Relaxed structures from a DFT study of these cases:
- HfCl4 adsorbed on a full inhibitor layer of butanethiol (bound by BuSH + OH* → C4H9S* + H2O; 5.7 per nm²) on wurtzite CoO(0001) with 5.7 bridging OH per nm² (a model of cobalt's native oxide)
- the reaction [C4H9S]* + HfCl4 → Cl* + [C4H9S]HfCl3 at a full inhibitor layer of butanethiol (bound by BuSH + OH* → C4H9S* + H2O; 5.7 per nm²) on wurtzite CoO(0001) with 5.7 bridging OH per nm² (a model of cobalt's native oxide)
- the reaction HfCl4 → HfCl3* + Cl* at a full inhibitor layer of butanethiol (bound by BuSH + OH* → C4H9S* + H2O; 5.7 per nm²) on wurtzite CoO(0001) with 5.7 bridging OH per nm² (a model of cobalt's native oxide)
- HfCl4 adsorbed on a full inhibitor layer of butanethiol (bound by BuSH + OH* → C4H9S* + H2O; 5.7 per nm²), less one molecule per cell, on wurtzite CoO(0001) with 5.7 bridging OH per nm² (a model of cobalt's native oxide)
- the reaction O-H* + HfCl4 → O-HfCl3* + HCl at a full inhibitor layer of butanethiol (bound by BuSH + OH* → C4H9S* + H2O; 5.7 per nm²), less one molecule per cell, on wurtzite CoO(0001) with 5.7 bridging OH per nm² (a model of cobalt's native oxide)
- the reaction [C4H9S]* + HfCl4 → Cl* + [C4H9S]HfCl3 at a full inhibitor layer of butanethiol (bound by BuSH + OH* → C4H9S* + H2O; 5.7 per nm²), less one molecule per cell, on wurtzite CoO(0001) with 5.7 bridging OH per nm² (a model of cobalt's native oxide)
- the reaction HfCl4 → HfCl3* + Cl* at a full inhibitor layer of butanethiol (bound by BuSH + OH* → C4H9S* + H2O; 5.7 per nm²), less one molecule per cell, on wurtzite CoO(0001) with 5.7 bridging OH per nm² (a model of cobalt's native oxide)

They can include metastable forms and reference structures, such as a clean host or a free molecule. Learned potentials proposed many of the starting structures, and made any amorphous part.

A slab (C28Cl3Co48H71HfO49S7), relaxed in r2SCAN+rVV10 with the first 40 atoms held:
207
Lattice="12.7368 0 0 -6.3684 11.0304 0 0 0 32.5" pbc="T T F"
H 1.754 0.906 6.001
H 8.122 0.905 6.001
H 0.161 3.662 6
H 6.529 3.664 6.001
H -1.429 6.42 6.001
H 4.937 6.42 6.001
H -3.023 9.176 6.001
H 3.343 9.177 6.001
O 1.616 0.841 6.953
O 7.983 0.842 6.953
O 4.662 0.851 7.036
O 11.029 0.853 7.035
O 0.023 3.599 6.952
O 3.07 3.609 7.035
O 6.391 3.6 6.953
O 9.437 3.61 7.036
O -1.568 6.356 6.953
O 1.477 6.366 7.036
O 4.799 6.357 6.953
O 7.845 6.368 7.035
O -3.161 9.113 6.953
O -0.115 9.124 7.035
O 3.206 9.114 6.953
O 6.253 9.125 7.036
Co -0.131 1.685 7.573
Co 6.237 1.686 7.574
Co -1.722 4.443 7.574
Co 4.645 4.444 7.574
Co -3.314 7.199 7.574
Co 3.053 7.201 7.574
Co -4.906 9.958 7.574
Co 1.461 9.959 7.574
Co 3.227 1.888 7.74
Co 9.595 1.89 7.74
Co 1.635 4.645 7.739
Co 8.002 4.647 7.74
Co 0.044 7.403 7.741
Co 6.411 7.405 7.739
Co -1.549 10.16 7.74
Co 4.818 10.162 7.739
O -0.072 1.852 9.528
O 6.29 1.857 9.531
O -1.637 4.585 9.543
O 4.738 4.578 9.543
O -3.227 7.328 9.526
O 1.6 10.122 9.537
O -4.781 10.166 9.511
O 3.128 7.357 9.553
O 3.155 1.802 9.691
O 9.526 1.811 9.689
O 1.636 4.601 9.671
O 7.993 4.586 9.671
O -0.136 7.345 9.672
O 6.244 7.332 9.656
O -1.613 10.085 9.688
O 4.685 10.091 9.68
Co 1.496 0.945 10.245
Co 7.869 0.929 10.2
Co -0.026 3.698 10.164
Co 6.341 3.696 10.206
Co 1.512 6.47 10.236
Co 7.893 6.461 10.227
Co -3.256 9.153 10.191
Co 6.355 9.215 10.159
Co 4.763 0.905 10.324
Co 11.131 0.904 10.333
Co 3.198 3.646 10.35
Co -1.71 6.382 10.326
Co 4.663 6.386 10.294
Co 0.03 9.199 10.273
Co 3.108 9.153 10.342
Co 9.561 3.652 10.358
O 7.793 0.998 12.142
O 0.179 3.78 12.072
O 6.556 3.766 12.119
O 7.756 6.564 12.145
O -3.262 9.065 12.129
O 6.457 9.285 12.067
O 1.419 1.011 12.2
O 4.68 6.292 12.248
O 1.324 6.574 12.171
O 0.146 9.288 12.222
O 4.742 0.805 12.306
O 11.137 0.853 12.294
O 3.202 3.554 12.307
O 9.585 3.604 12.325
O -1.751 6.286 12.282
O 3.143 9.103 12.322
Co -1.618 9.941 12.736
Co 1.703 4.754 12.807
Co 8.079 4.769 12.84
Co -0.271 7.465 12.828
Co 6.16 7.451 12.812
Co -4.731 10.171 12.761
Co 3.107 1.693 12.944
Co 9.477 1.734 12.903
Co 6.263 1.936 12.867
Co -0.119 1.994 12.879
Co 4.864 4.434 12.95
Co -1.482 4.457 12.938
Co 3.032 7.227 12.909
Co 4.804 10.001 12.935
Co 1.666 10.266 12.946
Co -3.365 7.291 13.029
O -1.58 8.41 14.091
S 2.867 5.655 14.645
S 5.645 8.732 14.634
S 9.216 0.259 14.735
S 5.702 3.181 14.676
S -0.49 3.363 14.696
S -3.68 10.928 14.723
S 8.99 5.75 14.81
H 0.643 1.004 15.278
H 6.735 5.442 15.644
H 3.617 3.116 15.836
H 3.56 8.476 15.791
C 1.307 0.355 15.854
H 7.262 1.067 15.9
H 10.208 3.278 15.907
H 0.799 5.706 15.874
Hf -2.17 8.841 15.876
H 4.51 1.593 16.016
C 4.597 2.677 16.039
C 7.599 6 16.01
H 7.362 7.061 16.018
C 4.597 8.246 16.047
H -5.578 10.448 16.042
C 8.326 1.115 16.108
H 8.618 2.165 16.076
C -1.524 2.92 16.135
C 1.794 6.099 16.076
H 1.729 7.188 16.125
H 11.191 1.83 16.213
H 4.697 7.165 16.159
Cl -0.711 10.454 16.708
H 1.893 2.088 16.985
C 1.757 1.013 17.145
Cl -1.145 7.123 17.111
H 4.902 10.059 17.142
H -1.006 4.676 17.211
H 2.335 4.431 17.311
C 5.041 8.984 17.295
C 8.681 0.483 17.442
H 6.234 2.923 17.4
C 5.169 3.168 17.358
C -1.009 3.6 17.391
H 5.105 4.259 17.375
H 8.096 4.423 17.374
C 2.369 5.526 17.362
C 8.04 5.518 17.383
H 3.429 5.795 17.434
Cl -4.034 8.797 17.374
H 6.113 8.827 17.434
H 2.077 10.445 17.407
H 2.727 0.614 17.451
H 9.762 0.559 17.601
H 0.03 3.31 17.579
H 9.053 5.882 17.583
H -0.245 1.077 17.943
C 0.752 0.76 18.264
H 9.819 3.499 18.354
H 6.127 5.557 18.396
H -5.68 10.713 18.427
H 6.874 0.989 18.49
H 4.522 1.495 18.541
C 7.128 5.98 18.517
H 7.015 7.064 18.462
C 4.306 8.534 18.55
H 3.238 8.756 18.457
C 7.95 1.127 18.616
H 8.126 2.208 18.607
C 4.47 2.589 18.583
H 3.408 2.843 18.551
C -1.874 3.307 18.614
H 0.611 5.653 18.596
C 1.643 6.006 18.615
H 1.583 7.099 18.6
H 4.388 7.446 18.639
H 10.924 2.244 18.872
H 1.198 2.529 19.442
C 1.124 1.446 19.569
H -1.613 5.221 19.593
H 4.832 10.275 19.73
C -1.5 4.158 19.82
C 4.871 9.186 19.804
H 2.09 1.089 19.933
C 5.071 3.08 19.892
H 2.373 4.453 19.949
C 2.317 5.543 19.898
C 7.695 5.602 19.878
H 5.918 8.905 19.948
C 8.382 0.551 19.957
H 6.121 2.795 19.974
H 5.019 4.168 19.968
H 7.861 4.524 19.953
H 3.339 5.924 19.97
H 8.655 6.097 20.041
H 1.865 10.499 19.982
H 9.439 0.745 20.149
H -0.463 3.991 20.121
H 0.38 1.254 20.345
H -2.136 3.93 20.678
H 7.024 5.892 20.689
H 4.317 8.891 20.697
H 7.809 0.985 20.78
H 4.542 2.662 20.751
H 1.771 5.889 20.778

A slab (C24ClCo48H63O49S6), relaxed in r2SCAN+rVV10 with the first 40 atoms held:
191
Lattice="12.7368 0 0 -6.3684 11.0304 0 0 0 32.5" pbc="T T F"
H 1.754 0.906 6.001
H 8.122 0.905 6.001
H 0.161 3.662 6
H 6.529 3.664 6.001
H -1.429 6.42 6.001
H 4.937 6.42 6.001
H -3.023 9.176 6.001
H 3.343 9.177 6.001
O 1.616 0.841 6.953
O 7.983 0.842 6.953
O 4.662 0.851 7.036
O 11.029 0.853 7.035
O 0.023 3.599 6.952
O 3.07 3.609 7.035
O 6.391 3.6 6.953
O 9.437 3.61 7.036
O -1.568 6.356 6.953
O 1.477 6.366 7.036
O 4.799 6.357 6.953
O 7.845 6.368 7.035
O -3.161 9.113 6.953
O -0.115 9.124 7.035
O 3.206 9.114 6.953
O 6.253 9.125 7.036
Co -0.131 1.685 7.573
Co 6.237 1.686 7.574
Co -1.722 4.443 7.574
Co 4.645 4.444 7.574
Co -3.314 7.199 7.574
Co 3.053 7.201 7.574
Co -4.906 9.958 7.574
Co 1.461 9.959 7.574
Co 3.227 1.888 7.74
Co 9.595 1.89 7.74
Co 1.635 4.645 7.739
Co 8.002 4.647 7.74
Co 0.044 7.403 7.741
Co 6.411 7.405 7.739
Co -1.549 10.16 7.74
Co 4.818 10.162 7.739
O -0.114 1.84 9.524
O 6.248 1.858 9.527
O -1.666 4.59 9.548
O -3.185 7.331 9.541
O 3.207 7.388 9.51
O -4.719 10.148 9.513
O 1.544 10.132 9.531
O 4.696 4.577 9.553
O 3.149 1.831 9.702
O 9.484 1.797 9.69
O 1.589 4.571 9.665
O 7.97 4.587 9.671
O -0.102 7.328 9.674
O 6.291 7.352 9.669
O -1.598 10.083 9.702
O 4.768 10.124 9.673
Co 1.572 6.469 10.143
Co 1.481 0.949 10.192
Co 7.817 0.937 10.215
Co -0.072 3.679 10.179
Co 6.313 3.692 10.18
Co 7.941 6.46 10.234
Co 3.131 9.216 10.186
Co 6.419 9.231 10.189
Co 4.713 6.392 10.266
Co -3.211 9.142 10.27
Co 0.014 9.167 10.336
Co 4.735 0.897 10.362
Co 11.094 0.925 10.367
Co 9.536 3.642 10.354
Co 3.148 3.665 10.395
Co -1.667 6.379 10.363
O 1.695 6.566 12.042
O 1.336 1.01 12.125
O 0.098 3.698 12.09
O 6.507 3.775 12.098
O 3.176 9.261 12.139
O 6.528 9.349 12.113
O 7.648 0.999 12.156
O 4.782 6.299 12.247
O 7.815 6.57 12.157
O -3.201 9.029 12.229
O 4.661 0.815 12.333
O 11.008 0.855 12.337
O 9.532 3.559 12.313
O -1.598 6.287 12.315
O 0.095 9.129 12.281
O 3.11 3.651 12.386
Co 3.267 7.415 12.615
Co 8.035 4.746 12.841
Co 1.556 4.757 12.846
Co 6.271 7.52 12.783
Co -4.616 10.224 12.785
Co 1.603 10.207 12.819
Co 2.971 1.754 12.916
Co -0.196 1.931 12.911
Co 6.135 1.995 12.876
Co 4.838 4.466 12.887
Co -1.589 9.934 12.909
Co 4.843 10.021 12.882
Co 9.32 1.706 12.957
Co -1.542 4.427 12.959
Co -3.226 7.196 13.04
Co 0.044 7.242 13.056
O 0.839 5.881 14.275
S 2.776 0.194 14.646
H 3.018 7.836 14.649
S 5.36 8.583 14.631
S 8.902 0.132 14.742
S 5.608 3.358 14.718
S 9.03 5.577 14.75
Cl -1.431 8.408 14.712
S -0.769 3.184 14.772
H 0.294 5.443 14.941
H 6.509 0.499 15.024
H 4.171 6.548 15.126
C 3.929 7.61 15.243
H 9.771 2.58 15.57
H 3.378 3.089 15.6
H 6.806 6.09 15.551
H 0.596 0.001 15.685
C 7.37 0.481 15.703
C 7.811 6.312 15.916
H 7.945 7.396 15.91
C 1.568 0.359 16.025
C 4.378 2.865 15.983
H 7.457 1.485 16.128
H 4.448 1.783 16.105
C 10.711 2.842 16.06
H 1.473 1.424 16.253
H 0.804 9.467 16.308
H 11.241 0.819 16.546
H -2.176 3.807 16.549
H 1.578 7.251 16.698
C 3.621 7.934 16.695
H -1.344 10.624 16.721
H 3.368 8.997 16.769
C 0.784 10.458 16.773
H -4.079 9.573 16.927
C 11.109 1.778 17.059
H 4.623 4.663 17.132
H 2.739 6.02 17.137
C -4.311 10.602 17.229
C 4.629 3.579 17.298
H 7.906 4.657 17.279
C 8.011 5.749 17.311
C 2.497 7.082 17.27
H 4.538 7.787 17.279
H -0.666 2.037 17.515
H 1.607 10.49 17.497
C -0.554 10.647 17.478
H 3.002 0.003 17.577
H 9.036 5.957 17.642
H 9.072 1.476 17.654
H 5.633 3.332 17.665
H 5.782 0.61 17.946
H 2.596 3.519 17.99
H 6 6.11 17.971
H 6.509 10.071 18.039
C 10.04 1.636 18.14
H -0.797 8.579 18.059
C 7.017 6.338 18.306
H 7.101 7.43 18.296
C 3.586 3.22 18.351
C -5.323 10.595 18.367
H 3.553 2.13 18.47
C -0.821 9.57 18.52
H 0.738 0.592 18.584
H 4.026 10.575 18.576
H 9.952 2.581 18.688
C 2.271 7.383 18.744
H 2.002 8.432 18.888
H -1.801 9.698 18.984
C 10.311 0.495 19.11
H 1.47 6.772 19.166
H 3.179 7.197 19.325
H -0.071 9.59 19.314
H -4.396 8.949 19.441
H 3.917 4.967 19.589
C -4.771 9.957 19.634
H 11.246 0.649 19.654
C 3.866 3.88 19.694
H 7.121 4.721 19.742
C 7.221 5.809 19.718
H 9.509 0.397 19.845
H -3.939 10.544 20.033
H 4.821 3.545 20.105
H 8.218 6.057 20.09
H 3.088 3.652 20.424
H 6.491 6.224 20.415
H -5.532 9.886 20.414
